Relaxed structures from a DFT study of atomic F adsorbed on Ir(111) precovered with 7.8 F per nm²

They can include metastable forms and reference structures, such as a clean host or a free molecule. Learned potentials proposed many of the starting structures, and made any amorphous part.

A slab (F9Ir96), relaxed in rev-vdW-DF2 with the first 64 atoms held:
105
Lattice="10.9144 0 0 -5.4572 9.4522 0 0 0 27.5" pbc="T T F"
Ir 1.364 0.788 6
Ir 4.093 0.788 6
Ir 6.822 0.788 6
Ir 9.55 0.788 6
Ir 0 3.151 6
Ir 2.729 3.151 6
Ir 5.457 3.151 6
Ir 8.186 3.151 6
Ir -1.364 5.514 6
Ir 1.364 5.514 6
Ir 4.093 5.514 6
Ir 6.822 5.514 6
Ir -2.729 7.877 6
Ir 0 7.877 6
Ir 2.729 7.877 6
Ir 5.457 7.877 6
Ir 0 0 8.228
Ir 2.729 0 8.228
Ir 5.457 0 8.228
Ir 8.186 0 8.228
Ir -1.364 2.363 8.228
Ir 1.364 2.363 8.228
Ir 4.093 2.363 8.228
Ir 6.822 2.363 8.228
Ir -2.729 4.726 8.228
Ir 0 4.726 8.228
Ir 2.729 4.726 8.228
Ir 5.457 4.726 8.228
Ir -4.093 7.089 8.228
Ir -1.364 7.089 8.228
Ir 1.364 7.089 8.228
Ir 4.093 7.089 8.228
Ir 0 1.575 10.456
Ir 2.729 1.575 10.456
Ir 5.457 1.575 10.456
Ir 8.186 1.575 10.456
Ir -1.364 3.938 10.456
Ir 1.364 3.938 10.456
Ir 4.093 3.938 10.456
Ir 6.822 3.938 10.456
Ir -2.729 6.301 10.456
Ir 0 6.301 10.456
Ir 2.729 6.301 10.456
Ir 5.457 6.301 10.456
Ir -4.093 8.665 10.456
Ir -1.364 8.665 10.456
Ir 1.364 8.665 10.456
Ir 4.093 8.665 10.456
Ir 1.364 0.788 12.684
Ir 4.093 0.788 12.684
Ir 6.822 0.788 12.684
Ir 9.55 0.788 12.684
Ir 0 3.151 12.684
Ir 2.729 3.151 12.684
Ir 5.457 3.151 12.684
Ir 8.186 3.151 12.684
Ir -1.364 5.514 12.684
Ir 1.364 5.514 12.684
Ir 4.093 5.514 12.684
Ir 6.822 5.514 12.684
Ir -2.729 7.877 12.684
Ir 0 7.877 12.684
Ir 2.729 7.877 12.684
Ir 5.457 7.877 12.684
Ir 5.438 0.009 14.926
Ir 1.395 2.349 14.9
Ir -1.361 2.361 14.862
Ir 6.802 2.375 14.927
Ir 0.006 4.725 14.863
Ir 2.756 4.728 14.938
Ir 8.165 4.737 14.927
Ir -1.381 7.101 14.926
Ir 1.381 7.079 14.896
Ir 4.105 7.065 14.938
Ir -5.43 9.433 14.9
Ir 2.733 9.448 14.863
Ir 4.095 2.364 14.97
Ir 5.461 4.724 14.975
Ir 6.822 7.087 14.97
Ir -2.725 9.45 14.967
Ir 8.233 1.553 17.048
Ir -1.321 3.908 17.048
Ir 0.019 6.267 17.042
Ir 1.404 8.665 17.042
Ir -0.039 1.598 17.055
Ir 2.689 1.594 17.114
Ir 5.499 1.551 17.106
Ir 1.312 3.943 17.052
Ir 4.072 3.939 17.119
Ir 6.869 3.911 17.107
Ir -2.686 6.277 17.106
Ir 2.697 6.32 17.12
Ir 5.446 6.319 17.119
Ir -1.324 8.642 17.103
Ir -4.129 8.689 17.114
Ir 4.063 8.707 17.052
F 5.542 1.522 19.014
F 2.64 1.624 19.021
F 4.058 3.941 19.016
F 6.922 3.881 19.014
F -2.64 6.255 19.014
F 5.438 6.331 19.016
F 2.628 6.36 19.046
F -1.272 8.611 19.011
F -4.18 8.717 19.021

A slab (F9Ir96), relaxed in rev-vdW-DF2 with the first 64 atoms held:
105
Lattice="10.9144 0 0 -5.4572 9.4522 0 0 0 27.5" pbc="T T F"
Ir 1.364 0.788 6
Ir 4.093 0.788 6
Ir 6.822 0.788 6
Ir 9.55 0.788 6
Ir 0 3.151 6
Ir 2.729 3.151 6
Ir 5.457 3.151 6
Ir 8.186 3.151 6
Ir -1.364 5.514 6
Ir 1.364 5.514 6
Ir 4.093 5.514 6
Ir 6.822 5.514 6
Ir -2.729 7.877 6
Ir 0 7.877 6
Ir 2.729 7.877 6
Ir 5.457 7.877 6
Ir 0 0 8.228
Ir 2.729 0 8.228
Ir 5.457 0 8.228
Ir 8.186 0 8.228
Ir -1.364 2.363 8.228
Ir 1.364 2.363 8.228
Ir 4.093 2.363 8.228
Ir 6.822 2.363 8.228
Ir -2.729 4.726 8.228
Ir 0 4.726 8.228
Ir 2.729 4.726 8.228
Ir 5.457 4.726 8.228
Ir -4.093 7.089 8.228
Ir -1.364 7.089 8.228
Ir 1.364 7.089 8.228
Ir 4.093 7.089 8.228
Ir 0 1.575 10.456
Ir 2.729 1.575 10.456
Ir 5.457 1.575 10.456
Ir 8.186 1.575 10.456
Ir -1.364 3.938 10.456
Ir 1.364 3.938 10.456
Ir 4.093 3.938 10.456
Ir 6.822 3.938 10.456
Ir -2.729 6.301 10.456
Ir 0 6.301 10.456
Ir 2.729 6.301 10.456
Ir 5.457 6.301 10.456
Ir -4.093 8.665 10.456
Ir -1.364 8.665 10.456
Ir 1.364 8.665 10.456
Ir 4.093 8.665 10.456
Ir 1.364 0.788 12.684
Ir 4.093 0.788 12.684
Ir 6.822 0.788 12.684
Ir 9.55 0.788 12.684
Ir 0 3.151 12.684
Ir 2.729 3.151 12.684
Ir 5.457 3.151 12.684
Ir 8.186 3.151 12.684
Ir -1.364 5.514 12.684
Ir 1.364 5.514 12.684
Ir 4.093 5.514 12.684
Ir 6.822 5.514 12.684
Ir -2.729 7.877 12.684
Ir 0 7.877 12.684
Ir 2.729 7.877 12.684
Ir 5.457 7.877 12.684
Ir 8.162 0.014 14.925
Ir 4.12 2.348 14.902
Ir 1.365 2.362 14.863
Ir 9.531 2.376 14.93
Ir -0.022 4.735 14.932
Ir 2.731 4.729 14.871
Ir 5.483 4.715 14.909
Ir 4.094 7.09 14.859
Ir 6.827 7.057 14.944
Ir -2.7 9.428 14.897
Ir -5.456 9.45 14.861
Ir 6.825 2.361 14.969
Ir 8.188 4.72 14.974
Ir -1.359 7.084 14.975
Ir 1.368 7.082 14.965
Ir 0.004 9.438 14.966
Ir 1.401 3.898 17.047
Ir 4.051 3.904 17.029
Ir 4.139 8.687 17.029
Ir 0.05 1.554 17.05
Ir 2.688 1.588 17.053
Ir 5.423 1.586 17.115
Ir 8.221 1.558 17.108
Ir -1.326 3.913 17.111
Ir 6.783 3.954 17.117
Ir -2.756 6.317 17.123
Ir 0.037 6.271 17.113
Ir 2.772 6.287 17.07
Ir 5.431 6.347 17.076
Ir 1.401 8.649 17.107
Ir -4.125 8.695 17.052
Ir -1.402 8.685 17.115
F 4.086 6.14 18.797
F 8.265 1.534 19.017
F 5.373 1.619 19.024
F -1.282 3.887 19.02
F 6.709 3.996 19.021
F 0.085 6.249 19.02
F -2.801 6.345 19.029
F 1.468 8.612 19.013
F -1.45 8.712 19.023

A slab (F9Ir96), relaxed in rev-vdW-DF2 with the first 64 atoms held:
105
Lattice="10.9144 0 0 -5.4572 9.4522 0 0 0 27.5" pbc="T T F"
Ir 1.364 0.788 6
Ir 4.093 0.788 6
Ir 6.822 0.788 6
Ir 9.55 0.788 6
Ir 0 3.151 6
Ir 2.729 3.151 6
Ir 5.457 3.151 6
Ir 8.186 3.151 6
Ir -1.364 5.514 6
Ir 1.364 5.514 6
Ir 4.093 5.514 6
Ir 6.822 5.514 6
Ir -2.729 7.877 6
Ir 0 7.877 6
Ir 2.729 7.877 6
Ir 5.457 7.877 6
Ir 0 0 8.228
Ir 2.729 0 8.228
Ir 5.457 0 8.228
Ir 8.186 0 8.228
Ir -1.364 2.363 8.228
Ir 1.364 2.363 8.228
Ir 4.093 2.363 8.228
Ir 6.822 2.363 8.228
Ir -2.729 4.726 8.228
Ir 0 4.726 8.228
Ir 2.729 4.726 8.228
Ir 5.457 4.726 8.228
Ir -4.093 7.089 8.228
Ir -1.364 7.089 8.228
Ir 1.364 7.089 8.228
Ir 4.093 7.089 8.228
Ir 0 1.575 10.456
Ir 2.729 1.575 10.456
Ir 5.457 1.575 10.456
Ir 8.186 1.575 10.456
Ir -1.364 3.938 10.456
Ir 1.364 3.938 10.456
Ir 4.093 3.938 10.456
Ir 6.822 3.938 10.456
Ir -2.729 6.301 10.456
Ir 0 6.301 10.456
Ir 2.729 6.301 10.456
Ir 5.457 6.301 10.456
Ir -4.093 8.665 10.456
Ir -1.364 8.665 10.456
Ir 1.364 8.665 10.456
Ir 4.093 8.665 10.456
Ir 1.364 0.788 12.684
Ir 4.093 0.788 12.684
Ir 6.822 0.788 12.684
Ir 9.55 0.788 12.684
Ir 0 3.151 12.684
Ir 2.729 3.151 12.684
Ir 5.457 3.151 12.684
Ir 8.186 3.151 12.684
Ir -1.364 5.514 12.684
Ir 1.364 5.514 12.684
Ir 4.093 5.514 12.684
Ir 6.822 5.514 12.684
Ir -2.729 7.877 12.684
Ir 0 7.877 12.684
Ir 2.729 7.877 12.684
Ir 5.457 7.877 12.684
Ir 5.441 0.015 14.925
Ir -1.355 2.358 14.865
Ir 1.394 2.367 14.936
Ir 6.799 2.37 14.925
Ir 0.023 4.714 14.893
Ir 8.166 4.719 14.892
Ir -1.361 7.107 14.894
Ir 1.387 7.077 14.899
Ir 4.098 7.061 14.935
Ir 6.805 7.097 14.931
Ir -5.432 9.442 14.894
Ir 2.733 9.448 14.865
Ir 2.73 0.003 14.962
Ir 4.095 2.365 14.976
Ir 2.739 4.721 14.972
Ir 5.455 4.722 14.97
Ir 8.23 1.552 17.05
Ir -1.36 3.928 17.042
Ir -2.682 6.275 17.041
Ir -0.018 6.293 17.041
Ir 1.401 8.668 17.044
Ir 5.504 1.549 17.109
Ir -0.055 1.582 17.053
Ir 2.706 1.57 17.116
Ir 1.32 3.94 17.114
Ir 4.098 3.939 17.124
Ir 6.88 3.928 17.109
Ir 2.706 6.339 17.118
Ir 5.474 6.319 17.111
Ir -1.335 8.622 17.106
Ir -4.116 8.666 17.105
Ir 4.068 8.706 17.052
F 5.549 1.516 19.018
F 2.691 1.567 19.013
F 1.234 3.945 19.032
F 4.101 3.94 19.014
F 6.971 3.94 19.027
F 5.48 6.33 19.016
F 2.662 6.408 19.035
F -1.304 8.536 19.025
F -4.168 8.695 19.019

A slab (F9Ir96), relaxed in rev-vdW-DF2 with the first 64 atoms held:
105
Lattice="10.9144 0 0 -5.4572 9.4522 0 0 0 27.5" pbc="T T F"
Ir 1.364 0.788 6
Ir 4.093 0.788 6
Ir 6.822 0.788 6
Ir 9.55 0.788 6
Ir 0 3.151 6
Ir 2.729 3.151 6
Ir 5.457 3.151 6
Ir 8.186 3.151 6
Ir -1.364 5.514 6
Ir 1.364 5.514 6
Ir 4.093 5.514 6
Ir 6.822 5.514 6
Ir -2.729 7.877 6
Ir 0 7.877 6
Ir 2.729 7.877 6
Ir 5.457 7.877 6
Ir 0 0 8.228
Ir 2.729 0 8.228
Ir 5.457 0 8.228
Ir 8.186 0 8.228
Ir -1.364 2.363 8.228
Ir 1.364 2.363 8.228
Ir 4.093 2.363 8.228
Ir 6.822 2.363 8.228
Ir -2.729 4.726 8.228
Ir 0 4.726 8.228
Ir 2.729 4.726 8.228
Ir 5.457 4.726 8.228
Ir -4.093 7.089 8.228
Ir -1.364 7.089 8.228
Ir 1.364 7.089 8.228
Ir 4.093 7.089 8.228
Ir 0 1.575 10.456
Ir 2.729 1.575 10.456
Ir 5.457 1.575 10.456
Ir 8.186 1.575 10.456
Ir -1.364 3.938 10.456
Ir 1.364 3.938 10.456
Ir 4.093 3.938 10.456
Ir 6.822 3.938 10.456
Ir -2.729 6.301 10.456
Ir 0 6.301 10.456
Ir 2.729 6.301 10.456
Ir 5.457 6.301 10.456
Ir -4.093 8.665 10.456
Ir -1.364 8.665 10.456
Ir 1.364 8.665 10.456
Ir 4.093 8.665 10.456
Ir 1.364 0.788 12.684
Ir 4.093 0.788 12.684
Ir 6.822 0.788 12.684
Ir 9.55 0.788 12.684
Ir 0 3.151 12.684
Ir 2.729 3.151 12.684
Ir 5.457 3.151 12.684
Ir 8.186 3.151 12.684
Ir -1.364 5.514 12.684
Ir 1.364 5.514 12.684
Ir 4.093 5.514 12.684
Ir 6.822 5.514 12.684
Ir -2.729 7.877 12.684
Ir 0 7.877 12.684
Ir 2.729 7.877 12.684
Ir 5.457 7.877 12.684
Ir 2.721 0.021 14.897
Ir -1.335 2.371 14.942
Ir 4.076 2.378 14.928
Ir 6.836 2.369 14.862
Ir -2.704 4.745 14.939
Ir 0.014 4.704 14.943
Ir 5.435 4.731 14.926
Ir -1.36 7.082 14.861
Ir 1.392 7.071 14.903
Ir 6.798 7.078 14.889
Ir 0.002 9.446 14.871
Ir 2.765 9.443 14.896
Ir 0.01 0.001 14.973
Ir 1.372 2.364 14.974
Ir 2.729 4.722 14.972
Ir 4.092 7.087 14.961
Ir 5.511 1.552 17.05
Ir 6.84 3.897 17.048
Ir -0.017 6.346 17.049
Ir -1.289 8.674 17.024
Ir 2.773 1.533 17.108
Ir -0.004 1.563 17.122
Ir 8.141 1.58 17.055
Ir 4.132 3.908 17.108
Ir -1.39 3.954 17.128
Ir 1.355 3.953 17.124
Ir -2.717 6.308 17.067
Ir 2.694 6.329 17.115
Ir 5.478 6.28 17.094
Ir -4.064 8.633 17.056
Ir 1.344 8.694 17.056
Ir 4.071 8.684 17.114
F -3.085 7.69 18.747
F 2.81 1.432 19.021
F -0.01 1.552 19.026
F 4.171 3.882 19.018
F 1.353 3.96 19.021
F 5.521 6.269 19.005
F 2.639 6.356 19.023
F 4.045 8.704 19.027
F -1.442 3.995 19.052

A slab (F9Ir96), relaxed in rev-vdW-DF2 with the first 64 atoms held:
105
Lattice="10.9144 0 0 -5.4572 9.4522 0 0 0 27.5" pbc="T T F"
Ir 1.364 0.788 6
Ir 4.093 0.788 6
Ir 6.822 0.788 6
Ir 9.55 0.788 6
Ir 0 3.151 6
Ir 2.729 3.151 6
Ir 5.457 3.151 6
Ir 8.186 3.151 6
Ir -1.364 5.514 6
Ir 1.364 5.514 6
Ir 4.093 5.514 6
Ir 6.822 5.514 6
Ir -2.729 7.877 6
Ir 0 7.877 6
Ir 2.729 7.877 6
Ir 5.457 7.877 6
Ir 0 0 8.228
Ir 2.729 0 8.228
Ir 5.457 0 8.228
Ir 8.186 0 8.228
Ir -1.364 2.363 8.228
Ir 1.364 2.363 8.228
Ir 4.093 2.363 8.228
Ir 6.822 2.363 8.228
Ir -2.729 4.726 8.228
Ir 0 4.726 8.228
Ir 2.729 4.726 8.228
Ir 5.457 4.726 8.228
Ir -4.093 7.089 8.228
Ir -1.364 7.089 8.228
Ir 1.364 7.089 8.228
Ir 4.093 7.089 8.228
Ir 0 1.575 10.456
Ir 2.729 1.575 10.456
Ir 5.457 1.575 10.456
Ir 8.186 1.575 10.456
Ir -1.364 3.938 10.456
Ir 1.364 3.938 10.456
Ir 4.093 3.938 10.456
Ir 6.822 3.938 10.456
Ir -2.729 6.301 10.456
Ir 0 6.301 10.456
Ir 2.729 6.301 10.456
Ir 5.457 6.301 10.456
Ir -4.093 8.665 10.456
Ir -1.364 8.665 10.456
Ir 1.364 8.665 10.456
Ir 4.093 8.665 10.456
Ir 1.364 0.788 12.684
Ir 4.093 0.788 12.684
Ir 6.822 0.788 12.684
Ir 9.55 0.788 12.684
Ir 0 3.151 12.684
Ir 2.729 3.151 12.684
Ir 5.457 3.151 12.684
Ir 8.186 3.151 12.684
Ir -1.364 5.514 12.684
Ir 1.364 5.514 12.684
Ir 4.093 5.514 12.684
Ir 6.822 5.514 12.684
Ir -2.729 7.877 12.684
Ir 0 7.877 12.684
Ir 2.729 7.877 12.684
Ir 5.457 7.877 12.684
Ir 5.434 0.013 14.926
Ir 1.391 2.346 14.903
Ir -1.363 2.36 14.864
Ir 6.802 2.375 14.931
Ir 0.002 4.727 14.871
Ir 2.755 4.714 14.91
Ir 8.165 4.734 14.932
Ir 1.366 7.09 14.859
Ir 4.099 7.056 14.945
Ir -5.429 9.427 14.898
Ir 2.73 9.449 14.862
Ir 4.097 2.359 14.97
Ir 5.459 4.718 14.975
Ir -4.088 7.082 14.975
Ir -1.36 7.08 14.966
Ir -2.725 9.436 14.967
Ir -1.327 3.895 17.049
Ir 1.324 3.902 17.03
Ir 1.411 8.684 17.031
Ir -0.041 1.586 17.054
Ir 2.694 1.583 17.116
Ir 5.493 1.556 17.109
Ir 8.236 1.552 17.051
Ir 6.861 3.912 17.113
Ir 4.054 3.952 17.118
Ir -2.691 6.269 17.115
Ir 0.044 6.284 17.07
Ir 2.702 6.344 17.077
Ir 5.429 6.315 17.124
Ir -1.328 8.647 17.108
Ir -4.131 8.683 17.116
Ir 4.061 8.693 17.053
F 1.365 6.136 18.796
F 5.536 1.53 19.018
F 2.646 1.615 19.024
F 6.903 3.884 19.021
F 3.982 3.993 19.022
F -2.645 6.247 19.021
F 5.384 6.343 19.03
F -1.261 8.611 19.014
F -4.179 8.709 19.023

A slab (F9Ir96), relaxed in rev-vdW-DF2 with the first 64 atoms held:
105
Lattice="10.9144 0 0 -5.4572 9.4522 0 0 0 27.5" pbc="T T F"
Ir 1.364 0.788 6
Ir 4.093 0.788 6
Ir 6.822 0.788 6
Ir 9.55 0.788 6
Ir 0 3.151 6
Ir 2.729 3.151 6
Ir 5.457 3.151 6
Ir 8.186 3.151 6
Ir -1.364 5.514 6
Ir 1.364 5.514 6
Ir 4.093 5.514 6
Ir 6.822 5.514 6
Ir -2.729 7.877 6
Ir 0 7.877 6
Ir 2.729 7.877 6
Ir 5.457 7.877 6
Ir 0 0 8.228
Ir 2.729 0 8.228
Ir 5.457 0 8.228
Ir 8.186 0 8.228
Ir -1.364 2.363 8.228
Ir 1.364 2.363 8.228
Ir 4.093 2.363 8.228
Ir 6.822 2.363 8.228
Ir -2.729 4.726 8.228
Ir 0 4.726 8.228
Ir 2.729 4.726 8.228
Ir 5.457 4.726 8.228
Ir -4.093 7.089 8.228
Ir -1.364 7.089 8.228
Ir 1.364 7.089 8.228
Ir 4.093 7.089 8.228
Ir 0 1.575 10.456
Ir 2.729 1.575 10.456
Ir 5.457 1.575 10.456
Ir 8.186 1.575 10.456
Ir -1.364 3.938 10.456
Ir 1.364 3.938 10.456
Ir 4.093 3.938 10.456
Ir 6.822 3.938 10.456
Ir -2.729 6.301 10.456
Ir 0 6.301 10.456
Ir 2.729 6.301 10.456
Ir 5.457 6.301 10.456
Ir -4.093 8.665 10.456
Ir -1.364 8.665 10.456
Ir 1.364 8.665 10.456
Ir 4.093 8.665 10.456
Ir 1.364 0.788 12.684
Ir 4.093 0.788 12.684
Ir 6.822 0.788 12.684
Ir 9.55 0.788 12.684
Ir 0 3.151 12.684
Ir 2.729 3.151 12.684
Ir 5.457 3.151 12.684
Ir 8.186 3.151 12.684
Ir -1.364 5.514 12.684
Ir 1.364 5.514 12.684
Ir 4.093 5.514 12.684
Ir 6.822 5.514 12.684
Ir -2.729 7.877 12.684
Ir 0 7.877 12.684
Ir 2.729 7.877 12.684
Ir 5.457 7.877 12.684
Ir 8.201 0.006 14.93
Ir 1.378 2.365 14.929
Ir 4.083 2.35 14.893
Ir 6.837 2.364 14.923
Ir 9.551 2.35 14.896
Ir 0.012 4.73 14.928
Ir 2.723 4.733 14.931
Ir 5.468 4.716 14.896
Ir 8.18 4.724 14.891
Ir -4.083 7.109 14.894
Ir -1.341 7.094 14.93
Ir 1.372 7.071 14.935
Ir 4.075 7.092 14.929
Ir -0.002 9.442 14.898
Ir 5.466 9.434 14.929
Ir -2.729 9.45 14.954
Ir -0.013 1.599 17.049
Ir 5.467 1.58 17.044
Ir -1.368 3.934 17.043
Ir 4.134 3.929 17.048
Ir -2.736 6.272 17.044
Ir 5.485 6.272 17.044
Ir 1.359 8.691 17.05
Ir 2.747 1.587 17.105
Ir 8.19 1.581 17.123
Ir 1.364 3.923 17.111
Ir 6.825 3.95 17.126
Ir -0.012 6.296 17.117
Ir 2.758 6.292 17.109
Ir -4.092 8.643 17.106
Ir -1.336 8.663 17.114
Ir 4.099 8.66 17.108
F 2.795 1.62 19.021
F 8.216 1.595 19.048
F 1.325 3.888 19.025
F -0.042 6.274 19.03
F 2.793 6.272 19.023
F -4.09 8.579 19.02
F -1.272 8.694 19.028
F 4.102 8.663 19.021
F 6.798 4.009 19.063
